Relaxed structures from a DFT study of a Ga dangling bond (backed by three As) near the interface of HfO2 on GaAs(110)

They can include metastable forms and reference structures, such as a clean host or a free molecule. Learned potentials proposed many of the starting structures, and made any amorphous part.

A periodic cell (As96Ga96H7Hf78O156, charge +1), relaxed in HSE06:
433
Lattice="11.3358 12.0234 0 -11.3358 12.0234 0 -0.0142 0.5917 27.5038" pbc="T T T"
Ga -3.111 14.29 0.108
Ga 8.199 14.295 0.092
As -10.122 12.067 0.323
As 1.246 12.129 0.299
As -4.427 16.396 0.271
As 6.891 16.392 0.284
Ga 2.83 14.068 0.433
As 1.321 16.06 0.431
As 1.221 4.119 0.452
Ga -2.632 10.358 0.464
Ga 8.687 10.371 0.461
Ga -2.837 6.152 0.616
As -4.001 8.309 0.642
As 7.331 8.313 0.641
Ga -8.65 10.116 0.588
Ga 2.661 10.158 0.569
Ga -2.825 18.188 0.624
As 1.279 8.088 0.721
As 1.286 20.097 0.72
Ga 2.624 6.057 0.813
Ga -8.883 14.096 0.804
Ga 2.629 18.043 0.793
As -1.547 2.178 2.204
Ga -5.466 12.162 2.165
Ga 5.845 12.215 2.199
As -1.52 14.199 2.188
As -7.003 14.145 2.344
As -7.02 10.229 2.384
As 4.305 10.249 2.372
Ga 0.02 12.251 2.399
As 4.293 14.142 2.417
Ga -5.66 16.243 2.387
Ga 5.656 16.192 2.413
Ga -0.035 0.221 2.453
Ga -0.102 4.111 2.534
As 4.311 6.223 2.511
Ga -5.628 8.223 2.503
Ga 5.701 8.255 2.5
As -1.383 10.255 2.55
Ga -0.026 16.108 2.458
As 4.316 18.227 2.502
As -1.398 22.255 2.549
As -1.418 6.168 2.572
As -1.386 18.16 2.561
Ga -0.086 8.21 2.71
Ga -0.082 20.217 2.707
As -4.269 12.205 4.335
Ga -2.819 14.183 4.295
Ga 8.498 14.181 4.323
As 1.457 4.165 4.418
Ga -8.47 10.234 4.413
Ga 2.868 10.249 4.406
As -9.909 12.234 4.433
As 1.427 12.241 4.427
As 7.068 12.194 4.354
Ga -8.435 14.189 4.424
Ga 2.916 14.186 4.448
As -4.267 16.169 4.409
As 1.461 16.179 4.408
As 7.067 16.176 4.426
Ga -2.883 6.162 4.525
Ga 2.851 6.2 4.501
As -4.241 8.205 4.505
As 7.098 8.196 4.497
Ga -2.846 10.227 4.501
Ga 8.487 10.223 4.515
Ga -2.869 18.179 4.502
Ga 2.857 18.208 4.489
As 1.464 8.22 4.56
As 1.467 20.232 4.558
As -1.415 2.185 6.345
As -1.415 14.209 6.333
Ga 0.02 4.176 6.416
As -7.088 10.213 6.436
As 4.248 10.213 6.434
Ga -5.651 12.196 6.367
Ga 5.683 12.2 6.381
As -7.065 14.196 6.448
Ga -5.657 16.2 6.441
Ga 0.025 16.2 6.398
Ga 0.012 0.194 6.468
As -1.403 6.184 6.47
As 4.276 6.189 6.491
Ga -5.671 8.206 6.487
Ga 0.008 8.2 6.535
Ga 5.669 8.211 6.482
As -1.4 10.208 6.484
Ga 0.016 12.216 6.454
As 4.267 14.194 6.479
Ga 5.676 16.193 6.455
As -1.406 18.203 6.462
As 4.274 18.209 6.49
Ga 0.011 20.216 6.534
As -1.393 22.226 6.488
As 1.457 4.194 8.389
As -4.226 12.191 8.36
As 7.112 12.189 8.369
Ga -2.824 14.21 8.353
Ga 8.509 14.21 8.365
As -4.251 16.206 8.447
As 1.454 16.214 8.384
Ga -2.831 6.19 8.47
Ga 2.863 6.198 8.506
As -4.243 8.209 8.476
As 1.441 8.19 8.515
As 7.094 8.209 8.474
Ga -8.507 10.214 8.455
Ga -2.797 10.193 8.503
Ga 2.83 10.218 8.452
Ga 8.542 10.194 8.507
As -9.931 12.208 8.495
As 1.402 12.209 8.491
Ga -8.497 14.191 8.461
Ga 2.84 14.19 8.479
As 7.086 16.207 8.458
Ga -2.831 18.214 8.462
Ga 2.863 18.215 8.504
As 1.442 20.209 8.514
As -1.362 2.211 10.339
Ga -5.665 12.193 10.34
Ga 5.672 12.195 10.348
As -1.363 14.233 10.331
Ga 0.061 4.205 10.377
Ga -5.711 16.205 10.441
Ga 0.06 16.228 10.371
Ga 5.625 16.204 10.449
As -1.407 6.179 10.458
As 4.26 6.216 10.527
Ga 0.05 8.149 10.536
Ga -5.69 8.239 10.462
Ga 5.646 8.243 10.46
As -7.139 10.223 10.474
As -1.344 10.167 10.51
As 4.196 10.225 10.474
Ga 0.017 12.213 10.547
As -7.099 14.183 10.473
As 4.236 14.182 10.489
As -1.409 18.201 10.452
As 4.259 18.237 10.527
Ga 0.05 20.17 10.535
As -1.34 22.189 10.512
Ga 0.018 24.238 10.553
As -4.055 12.189 12.2
As 7.283 12.19 12.205
Ga -2.844 14.308 12.248
As 1.526 4.176 12.335
Ga 8.493 14.309 12.256
As 1.524 16.198 12.333
Ga -2.954 6.218 12.364
As -4.312 16.222 12.438
As 7.024 16.223 12.445
Ga -2.955 18.241 12.358
As -4.313 8.235 12.462
As 7.024 8.237 12.46
Ga -2.768 10.124 12.501
Ga 8.571 10.126 12.503
Ga -8.602 10.213 12.5
Ga 2.735 10.215 12.5
As 1.453 8.12 12.572
As -9.974 12.236 12.645
As 1.36 12.237 12.644
Ga -8.429 14.157 12.58
Ga 2.906 14.157 12.589
As 1.453 20.141 12.571
Ga 2.97 6.15 12.656
Ga 2.97 18.171 12.656
Ga -5.656 12.103 13.93
Ga 5.682 12.106 13.933
As -1.32 2.346 14.204
Ga -0.008 4.502 14.156
As -1.323 14.369 14.198
Ga -0.009 16.525 14.153
As -1.664 6.247 14.409
Ga -0.156 8.202 14.422
As -7.177 10.238 14.411
As 4.16 10.24 14.411
As -1.665 18.271 14.404
Ga -0.156 20.225 14.42
Ga -5.692 8.251 14.516
Ga 5.646 8.254 14.514
Ga -5.644 16.187 14.53
Ga 5.692 16.188 14.536
Ga -0.214 12.238 14.629
Ga 11.125 12.239 14.634
As -6.989 14.087 14.558
As 4.349 14.087 14.565
As -1.542 10.201 14.681
As -1.539 22.225 14.682
As 4.297 6.189 14.756
As 4.293 18.212 14.758
H -2.37 14.428 15.29
H 8.971 14.43 15.298
O 1.15 5.055 15.443
O 1.148 17.078 15.441
O -4.861 11.692 15.603
O 6.477 11.693 15.605
H -4.735 8.473 15.736
H 6.603 8.473 15.733
O -4.321 16.157 15.964
O 7.018 16.159 15.969
O 0.403 8.028 16.316
O 0.403 20.05 16.314
O 0.084 0.746 16.519
O 0.082 12.768 16.513
Hf -6.966 11.95 16.615
Hf 4.371 11.951 16.617
Hf -3.009 5.622 16.738
Hf -3.009 17.644 16.732
Hf 1.571 6.267 16.825
Hf 1.573 18.29 16.822
O -2.674 7.902 17.217
O -2.673 19.923 17.211
O -2.277 3.825 17.318
Hf -1.099 9.075 17.329
O -2.276 15.848 17.307
Hf -1.098 21.097 17.328
O -4.801 6.311 17.444
Hf -4.108 11.62 17.386
Hf 7.23 11.62 17.388
O -4.801 18.332 17.439
O -8.599 10.779 17.485
O 2.737 10.778 17.483
O -8.253 13.238 17.47
O -5.475 13.229 17.47
O 3.083 13.238 17.469
O 5.863 13.23 17.473
O 3.242 7.504 17.635
Hf -0.946 14.365 17.643
Hf -4.409 14.899 17.625
Hf 6.927 14.9 17.63
O 3.243 19.53 17.638
Hf -0.942 2.344 17.651
O 2.898 4.931 17.707
O -2.801 13.342 17.701
O 8.54 13.341 17.706
O 2.899 16.957 17.706
O -5.966 10.529 17.775
O 5.372 10.53 17.778
O -2.363 10.663 17.817
O 8.975 10.662 17.816
O -6.238 15.817 17.874
O 5.098 15.82 17.872
Hf 4.639 5.955 18.01
Hf 4.639 17.98 18.014
O 0.251 5.564 18.064
Hf -10.033 12.221 18.064
Hf 1.301 12.219 18.059
O 0.254 17.588 18.063
O 1.085 2.48 18.215
O 1.083 14.502 18.209
Hf -8.128 15.063 18.388
Hf 3.21 15.064 18.386
Hf -7.632 9.318 18.476
Hf 3.703 9.317 18.473
O -2.611 5.965 18.741
O 0.058 10.443 18.675
O -2.61 17.985 18.736
O 0.059 22.466 18.676
Hf -3.908 7.579 18.929
Hf -3.907 19.6 18.922
O -0.511 0.958 19.139
O -0.7 7.96 19.06
O -0.517 12.98 19.131
O -0.705 19.982 19.058
O -6.055 7.768 19.237
O 5.28 7.763 19.233
O -4.079 11.799 19.493
O 7.264 11.801 19.495
Hf -0.784 5.952 19.646
Hf -2.006 11.717 19.592
Hf 9.335 11.716 19.59
Hf -0.785 17.971 19.644
O -0.906 3.481 19.69
O -4.173 15.252 19.665
O 7.158 15.254 19.668
O -0.915 15.501 19.678
O 2.153 9.093 19.864
O -3.658 9.282 19.889
O 7.673 9.28 19.881
O 2.155 21.119 19.867
O -9.396 12.722 19.996
O 1.937 12.717 19.988
O -6.429 17.265 19.991
O 4.906 17.268 19.993
O 2.25 3.765 20.055
O -6.997 14.178 20.057
O 4.339 14.18 20.051
O 2.251 15.79 20.052
O -7.129 10.382 20.221
O 4.208 10.371 20.217
Hf 0.726 2.426 20.45
Hf 0.162 9.182 20.371
Hf 0.722 14.449 20.433
Hf 0.162 21.2 20.37
Hf 6.279 10.492 20.646
Hf -5.055 10.492 20.653
O -4.085 6.825 20.828
O -4.083 18.846 20.823
Hf -2.557 3.409 20.928
Hf -2.554 15.425 20.933
O -2.395 13.286 20.979
O 8.954 13.293 20.979
Hf -5.802 15.492 20.962
Hf 5.525 15.491 20.97
O 0.67 6.371 21.061
O -1.215 10.615 21.083
O 0.669 18.408 21.054
O -1.214 22.634 21.079
O -1.934 5.299 21.228
Hf 5.264 6.823 21.245
Hf -7.836 12.619 21.248
Hf 3.494 12.623 21.244
O -1.931 17.317 21.231
Hf 5.262 18.844 21.252
O 3.293 7.076 21.455
O 3.291 19.102 21.459
Hf 2.278 5.167 21.564
O -5.908 12.114 21.625
O 5.425 12.115 21.616
Hf 2.271 17.192 21.567
O -1.277 8.053 21.681
Hf -8.216 9.173 21.743
Hf 3.121 9.172 21.74
O -1.284 20.078 21.681
O -6.052 8.84 21.886
O 5.285 8.839 21.884
O 0.186 1.298 22.108
O 0.163 13.317 22.085
O 0.908 15.719 22.119
O -4.118 16.356 22.119
O 7.218 16.362 22.12
O 0.948 3.683 22.151
O 1.141 8.923 22.228
O -7.227 16.293 22.248
O 1.138 20.95 22.23
O 7.522 10.847 22.344
O 4.105 16.295 22.254
O -3.808 10.853 22.351
Hf -3.16 6.263 22.581
O -8.278 11.069 22.57
O 3.061 11.066 22.565
O -8.423 13.883 22.624
O 2.895 13.888 22.6
Hf -3.163 18.285 22.577
Hf -2.138 9.581 22.737
O -5.402 14.343 22.722
O 5.934 14.345 22.717
Hf -2.144 21.606 22.732
O -2.017 3.007 22.857
Hf -1.664 12.926 22.869
Hf 9.684 12.951 22.867
O -2.023 15.016 22.862
Hf 0.203 7.249 23.055
Hf 0.196 19.275 23.055
O -5.46 6.516 23.178
O -5.457 18.537 23.172
O -3.588 8.27 23.337
O -3.592 20.293 23.335
O 1.796 5.901 23.389
Hf -5.072 12.272 23.416
Hf 6.265 12.275 23.405
O 1.778 17.927 23.385
O -1.337 6.049 23.616
O -1.353 18.091 23.624
Hf 0.961 14.43 23.741
Hf 1.003 2.392 23.783
O -1.303 11.144 23.796
O -1.304 23.181 23.785
Hf -5.525 8.652 23.912
Hf 5.807 8.656 23.909
Hf -7.099 15.06 23.949
O 3.529 8.845 23.952
O -7.805 8.855 23.954
O 7.918 13.168 24.041
Hf 4.226 15.06 23.969
Hf -3.742 15.204 24.012
Hf 7.592 15.211 24.002
O -3.421 13.162 24.053
O -1.081 8.596 24.176
O -1.084 20.637 24.178
O -5.795 10.605 24.313
O 5.545 10.606 24.309
O -3.518 5.321 24.48
O -6.735 12.975 24.516
O 4.598 12.974 24.488
O -3.527 17.339 24.477
O -0.597 1.454 24.619
Hf -7.906 11.369 24.56
Hf 3.427 11.373 24.555
O -0.609 13.465 24.611
O -9.611 12.422 24.687
O 1.724 12.422 24.672
O 4.011 5.042 24.775
O 2.426 15.241 24.841
O 4.007 17.064 24.791
O 0.221 4.216 24.906
O 0.184 16.254 24.894
O -8.853 15.191 24.956
O -5.422 15.551 25.033
O 5.923 15.564 25.018
O 0.88 7.27 25.171
Hf -5.514 17.711 25.177
Hf 5.818 17.708 25.188
O 0.877 19.308 25.168
Hf 2.047 5.249 25.277
O 0.956 9.857 25.339
Hf 2.031 17.271 25.284
O 0.954 21.893 25.341
Hf -1.504 5.079 25.365
Hf -0.026 11.664 25.393
Hf -1.517 17.111 25.373
Hf -0.048 23.675 25.371
O -5.646 7.622 25.558
O 5.676 7.619 25.554
Hf 2.546 8.536 25.672
Hf 2.544 20.558 25.669
O -2.512 3.378 25.787
O -2.52 15.401 25.792
Hf -0.607 8.563 26.076
Hf -0.607 20.591 26.077
O -7.926 10.313 26.323
O 3.411 10.308 26.314
O 3.09 6.753 26.437
O 3.104 18.793 26.42
O -1.596 6.765 26.564
O -1.327 10.42 26.593
O -1.6 18.805 26.565
O -1.329 22.457 26.591
H 3.885 14.636 26.79
H -4.921 8.849 26.955
H 6.416 8.849 26.951
As -4.286 12.721 27.481
As 7.03 12.729 27.499

A periodic cell (As96Ga96H7Hf78O156, net moment 1 μB), relaxed in HSE06:
433
Lattice="11.3358 12.0234 0 -11.3358 12.0234 0 -0.0142 0.5917 27.5038" pbc="T T T"
As 7.05 12.14 -0.001
Ga -3.123 14.294 0.109
Ga 8.214 14.296 0.115
As -10.12 12.12 0.286
As 1.248 12.132 0.301
Ga -8.547 14.106 0.347
As -4.434 16.397 0.281
As 6.898 16.395 0.288
As 1.237 4.078 0.426
Ga 2.83 14.071 0.436
As 1.322 16.063 0.434
Ga -2.641 10.372 0.471
Ga 8.692 10.371 0.473
Ga -2.839 6.167 0.625
As -4.008 8.322 0.648
As 7.33 8.316 0.65
Ga -8.689 10.158 0.568
Ga 2.659 10.157 0.572
Ga -2.832 18.187 0.628
As 1.284 8.089 0.719
As 1.285 20.101 0.719
Ga 2.598 6.026 0.795
Ga 2.625 18.05 0.797
As -1.531 2.182 2.2
Ga -5.495 12.217 2.183
Ga 5.846 12.213 2.199
As -1.524 14.202 2.191
Ga 0.005 0.233 2.401
As 4.307 10.247 2.372
As -7.035 10.252 2.365
Ga 0.016 12.255 2.4
As 4.296 14.145 2.417
As -7.042 14.157 2.351
Ga -5.678 16.206 2.403
Ga 5.656 16.2 2.413
Ga -0.063 4.108 2.482
As 4.303 6.207 2.493
Ga -5.644 8.249 2.501
Ga 5.689 8.238 2.499
Ga -0.03 16.111 2.459
As 4.317 18.237 2.501
As -1.41 6.16 2.573
As -1.383 10.257 2.552
As -1.387 18.163 2.563
As -1.385 22.271 2.554
Ga -0.091 8.207 2.704
Ga -0.088 20.225 2.703
As -4.269 12.205 4.341
Ga -2.826 14.187 4.299
Ga 8.507 14.185 4.309
As 1.46 4.16 4.404
Ga -8.471 10.249 4.399
Ga 2.866 10.247 4.402
As -9.906 12.247 4.416
As 1.428 12.243 4.426
As 7.074 12.197 4.352
Ga -8.414 14.192 4.409
Ga 2.916 14.189 4.446
As -4.265 16.177 4.415
As 1.462 16.183 4.408
As 7.072 16.179 4.423
Ga -2.882 6.17 4.515
Ga 2.852 6.192 4.485
As -4.246 8.212 4.5
As 7.095 8.197 4.494
Ga -2.848 10.233 4.502
Ga 8.489 10.22 4.505
Ga -2.868 18.181 4.505
Ga 2.855 18.215 4.486
As 1.466 8.217 4.554
As 1.468 20.239 4.553
As -1.412 2.189 6.338
As -1.413 14.212 6.335
Ga 0.019 0.197 6.447
Ga 0.026 4.18 6.397
As -7.089 10.219 6.429
As 4.25 10.214 6.431
Ga -5.652 12.206 6.368
Ga 5.686 12.201 6.375
Ga -5.657 16.196 6.443
Ga 0.026 16.203 6.397
Ga 5.679 16.197 6.45
As -1.403 6.187 6.465
As 4.274 6.188 6.484
Ga -5.672 8.215 6.482
Ga 0.012 8.2 6.529
Ga 5.668 8.208 6.478
As -1.396 10.209 6.485
Ga 0.016 12.219 6.452
As -7.07 14.198 6.459
As 4.27 14.196 6.477
As -1.401 18.209 6.464
As 4.276 18.213 6.487
Ga 0.015 20.222 6.529
As -1.392 22.23 6.484
As 1.456 4.194 8.383
Ga -8.504 10.22 8.447
Ga 2.833 10.218 8.448
As -4.225 12.193 8.362
As 7.114 12.191 8.367
Ga -2.823 14.212 8.353
Ga 8.514 14.212 8.356
As -4.249 16.209 8.449
As 1.457 16.217 8.384
Ga -2.828 6.193 8.463
Ga 2.865 6.196 8.498
As -4.242 8.212 8.473
As 1.444 8.191 8.512
As 7.095 8.211 8.472
Ga -2.794 10.196 8.501
Ga 8.545 10.195 8.501
As -9.931 12.212 8.487
As 1.405 12.21 8.49
Ga -8.492 14.194 8.466
Ga 2.843 14.193 8.476
As 7.088 16.21 8.454
Ga -2.828 18.216 8.461
Ga 2.866 18.219 8.5
As 1.445 20.214 8.512
As -1.36 2.213 10.335
Ga -5.662 12.197 10.341
Ga 5.675 12.196 10.345
As -1.36 14.235 10.332
Ga 0.063 4.207 10.37
Ga -5.708 16.206 10.442
Ga 0.063 16.23 10.37
Ga 5.628 16.206 10.446
As -1.406 6.182 10.456
As 4.262 6.217 10.523
Ga -5.688 8.243 10.458
Ga 0.053 8.15 10.533
Ga 5.649 8.242 10.456
As -7.138 10.227 10.471
As -1.341 10.168 10.511
As 4.199 10.226 10.472
Ga 0.02 12.215 10.546
As -7.098 14.185 10.481
As 4.239 14.184 10.487
As -1.405 18.204 10.453
As 4.262 18.24 10.525
Ga 0.054 20.173 10.533
As -1.339 22.192 10.511
Ga 0.021 24.239 10.545
As -4.052 12.191 12.203
As 7.284 12.191 12.205
Ga -2.84 14.309 12.25
As 1.527 4.177 12.332
Ga 8.495 14.31 12.252
As 1.527 16.2 12.333
Ga -2.952 6.22 12.362
As -4.309 16.224 12.44
As 7.026 16.224 12.445
Ga -2.951 18.243 12.36
As -4.312 8.238 12.461
As 7.026 8.238 12.459
Ga -2.764 10.126 12.501
Ga 8.573 10.126 12.501
Ga -8.599 10.216 12.497
Ga 2.737 10.216 12.498
As 1.454 8.121 12.572
As -9.973 12.238 12.643
As 1.363 12.238 12.644
Ga -8.426 14.158 12.584
Ga 2.909 14.158 12.588
As 1.455 20.144 12.571
Ga 2.973 6.151 12.652
Ga 2.973 18.173 12.654
Ga -5.653 12.106 13.932
Ga 5.684 12.107 13.934
As -1.318 2.347 14.202
Ga -0.007 4.504 14.153
As -1.318 14.37 14.2
Ga -0.006 16.527 14.154
As -1.664 6.248 14.409
Ga -0.155 8.202 14.423
As -7.175 10.241 14.41
As 4.162 10.241 14.41
As -1.662 18.272 14.407
Ga -0.153 20.226 14.423
Ga -5.69 8.252 14.514
Ga 5.647 8.253 14.512
Ga -5.642 16.188 14.531
Ga 5.694 16.189 14.536
Ga -0.21 12.238 14.632
Ga 11.126 12.239 14.632
As -6.987 14.088 14.563
As 4.349 14.088 14.566
As -1.539 10.201 14.683
As -1.538 22.225 14.682
As 4.297 6.189 14.754
As 4.294 18.213 14.758
H -2.365 14.43 15.292
H 8.973 14.432 15.296
O 1.15 5.056 15.443
O 1.151 17.079 15.443
O -4.859 11.692 15.604
O 6.477 11.693 15.606
H -4.734 8.472 15.734
H 6.604 8.473 15.732
O -4.318 16.158 15.964
O 7.018 16.158 15.969
O 0.403 8.027 16.318
O 0.404 20.051 16.317
O 0.083 0.744 16.517
O 0.084 12.766 16.515
Hf -6.966 11.949 16.618
Hf 4.37 11.949 16.619
Hf -3.008 5.623 16.74
Hf -3.008 17.646 16.735
Hf 1.57 6.266 16.828
Hf 1.573 18.289 16.827
O -2.674 7.898 17.219
O -2.674 19.925 17.215
O -2.276 3.825 17.315
Hf -1.099 9.073 17.335
O -2.276 15.849 17.309
Hf -1.098 21.098 17.332
O -4.801 6.308 17.444
Hf -4.106 11.62 17.389
Hf 7.23 11.62 17.391
O -4.802 18.333 17.437
O -8.598 10.776 17.485
O 2.737 10.776 17.484
O -8.255 13.236 17.468
O -5.475 13.228 17.472
O 3.082 13.236 17.47
O 5.861 13.229 17.474
O 3.24 7.503 17.635
Hf -0.946 14.365 17.648
Hf -4.41 14.899 17.625
Hf 6.926 14.9 17.632
O 3.242 19.527 17.64
Hf -0.944 2.342 17.651
O 2.897 4.931 17.707
O -2.803 13.343 17.697
O 8.535 13.343 17.704
O 2.898 16.955 17.711
O -5.966 10.528 17.774
O 5.37 10.529 17.775
O -2.361 10.663 17.817
O 8.976 10.665 17.818
O -6.239 15.816 17.867
O 5.097 15.819 17.87
Hf 4.64 5.955 18.011
Hf 4.641 17.978 18.019
O 0.249 5.562 18.065
Hf -10.035 12.216 18.063
Hf 1.301 12.216 18.062
O 0.249 17.587 18.063
O 1.083 2.478 18.212
O 1.082 14.501 18.21
Hf -8.128 15.062 18.388
Hf 3.21 15.061 18.39
Hf -7.631 9.315 18.479
Hf 3.703 9.314 18.477
O -2.612 5.96 18.744
O 0.059 10.438 18.678
O -2.613 17.986 18.738
O 0.062 22.462 18.675
Hf -3.909 7.574 18.934
Hf -3.911 19.6 18.927
O -0.516 0.953 19.135
O -0.704 7.956 19.063
O -0.518 12.976 19.132
O -0.704 19.982 19.06
O -6.054 7.764 19.238
O 5.279 7.763 19.232
O -4.077 11.796 19.493
O 7.258 11.799 19.494
Hf -2.004 11.712 19.597
Hf 9.33 11.716 19.598
Hf -0.786 17.974 19.647
O -0.912 3.476 19.685
Hf -0.785 5.947 19.651
O -4.173 15.251 19.662
O 7.158 15.253 19.67
O -0.916 15.498 19.677
O 2.154 9.091 19.866
O -3.655 9.28 19.885
O 7.675 9.281 19.879
O 2.156 21.117 19.868
O -9.397 12.717 19.989
O 1.938 12.717 19.989
O -6.995 14.177 20.047
O -6.418 17.265 19.984
O 4.913 17.265 19.993
O 2.252 3.765 20.054
O 4.341 14.18 20.051
O 2.252 15.787 20.054
O -7.124 10.372 20.22
O 4.21 10.368 20.219
Hf 0.725 2.423 20.444
Hf 0.163 9.174 20.377
Hf 0.722 14.447 20.437
Hf 0.164 21.198 20.375
Hf -5.053 10.487 20.655
Hf 6.279 10.489 20.653
O -4.083 6.825 20.833
O -4.086 18.849 20.826
Hf -2.556 3.405 20.936
Hf -2.555 15.426 20.933
O -2.394 13.284 20.978
O 8.945 13.287 20.98
Hf -5.803 15.489 20.961
Hf 5.529 15.487 20.977
O 0.67 6.379 21.058
O -1.212 10.611 21.085
O 0.671 18.406 21.052
O -1.212 22.635 21.083
O -1.93 5.295 21.235
Hf -7.837 12.618 21.243
Hf 3.494 12.624 21.248
O -1.933 17.318 21.229
Hf 5.261 6.813 21.254
Hf 5.265 18.837 21.261
O 3.291 7.074 21.454
O 3.293 19.098 21.455
Hf 2.269 5.168 21.572
O -5.907 12.113 21.618
O 5.424 12.113 21.618
Hf 2.271 17.192 21.569
O -1.278 8.052 21.687
Hf -8.213 9.169 21.746
Hf 3.122 9.17 21.744
O -1.279 20.079 21.681
O -6.048 8.835 21.887
O 5.286 8.834 21.884
O 0.172 1.293 22.094
O 0.921 3.688 22.131
O 0.165 13.317 22.086
O 0.904 15.72 22.119
O -4.118 16.358 22.117
O 7.221 16.361 22.125
O 1.142 8.921 22.231
O -7.224 16.302 22.241
O 1.142 20.946 22.231
O 7.524 10.85 22.345
O -3.807 10.852 22.348
O 4.108 16.3 22.255
Hf -3.158 6.262 22.591
O -8.275 11.067 22.565
O 3.058 11.066 22.565
O -8.431 13.889 22.599
O 2.895 13.893 22.598
Hf -3.165 18.285 22.582
Hf -2.137 9.58 22.743
O -5.403 14.344 22.713
O 5.931 14.344 22.719
Hf -2.14 21.605 22.74
O -2.018 2.996 22.859
Hf -1.664 12.928 22.871
Hf 9.677 12.933 22.873
O -2.022 15.018 22.859
Hf 0.202 7.249 23.067
Hf 0.197 19.274 23.061
O -5.457 6.513 23.183
O -5.459 18.536 23.177
O -3.589 8.271 23.341
O -3.592 20.293 23.336
O 1.786 5.896 23.394
Hf -5.075 12.274 23.411
Hf 6.261 12.276 23.409
O 1.78 17.924 23.385
O -1.341 6.055 23.629
O -1.353 18.086 23.621
Hf 0.959 14.434 23.746
Hf 0.975 2.4 23.761
O -1.306 11.148 23.798
O -1.314 23.173 23.797
Hf -5.528 8.651 23.918
Hf 5.806 8.652 23.913
Hf -7.103 15.065 23.948
O -7.804 8.847 23.952
O 3.53 8.845 23.952
O -3.423 13.164 24.047
O 7.914 13.165 24.046
Hf 4.228 15.063 23.973
Hf -3.741 15.207 24.014
Hf 7.602 15.21 24.018
O -1.078 8.604 24.18
O -1.081 20.628 24.178
O -5.794 10.606 24.308
O 5.541 10.606 24.306
O -3.517 5.322 24.489
O -6.739 12.979 24.497
O 4.593 12.974 24.489
O -3.53 17.342 24.48
O -0.608 1.447 24.614
Hf -7.912 11.378 24.558
Hf 3.421 11.373 24.558
O -0.612 13.47 24.611
O -9.616 12.425 24.67
O 1.723 12.431 24.671
O 4.008 5.04 24.776
O 2.426 15.245 24.84
O 4.01 17.065 24.796
O 2.458 3.185 24.886
O 0.205 4.213 24.89
O 0.184 16.256 24.898
O -5.421 15.553 25.023
O 5.925 15.562 25.02
O 0.879 7.279 25.172
Hf -5.52 17.706 25.193
Hf 5.821 17.706 25.199
O 0.879 19.304 25.167
Hf 2.039 5.24 25.296
O 0.957 9.87 25.337
Hf 2.032 17.277 25.289
O 0.949 21.892 25.34
Hf -1.498 5.085 25.387
Hf -0.028 11.668 25.398
Hf -1.52 17.113 25.376
Hf -0.036 23.686 25.399
O -5.643 7.622 25.562
O 5.688 7.62 25.558
Hf 2.545 8.535 25.675
Hf 2.541 20.565 25.673
O -2.51 3.381 25.795
O -2.522 15.402 25.788
Hf -0.607 8.572 26.085
Hf -0.609 20.594 26.083
O -7.928 10.318 26.313
O 3.413 10.311 26.315
O 3.104 6.762 26.424
O 3.104 18.797 26.422
O -1.61 6.791 26.566
O -1.329 10.43 26.596
O -1.602 18.806 26.567
O -1.341 22.445 26.592
H 3.884 14.64 26.79
H -4.923 8.866 26.957
H 6.419 8.852 26.957
As -4.299 12.731 27.495
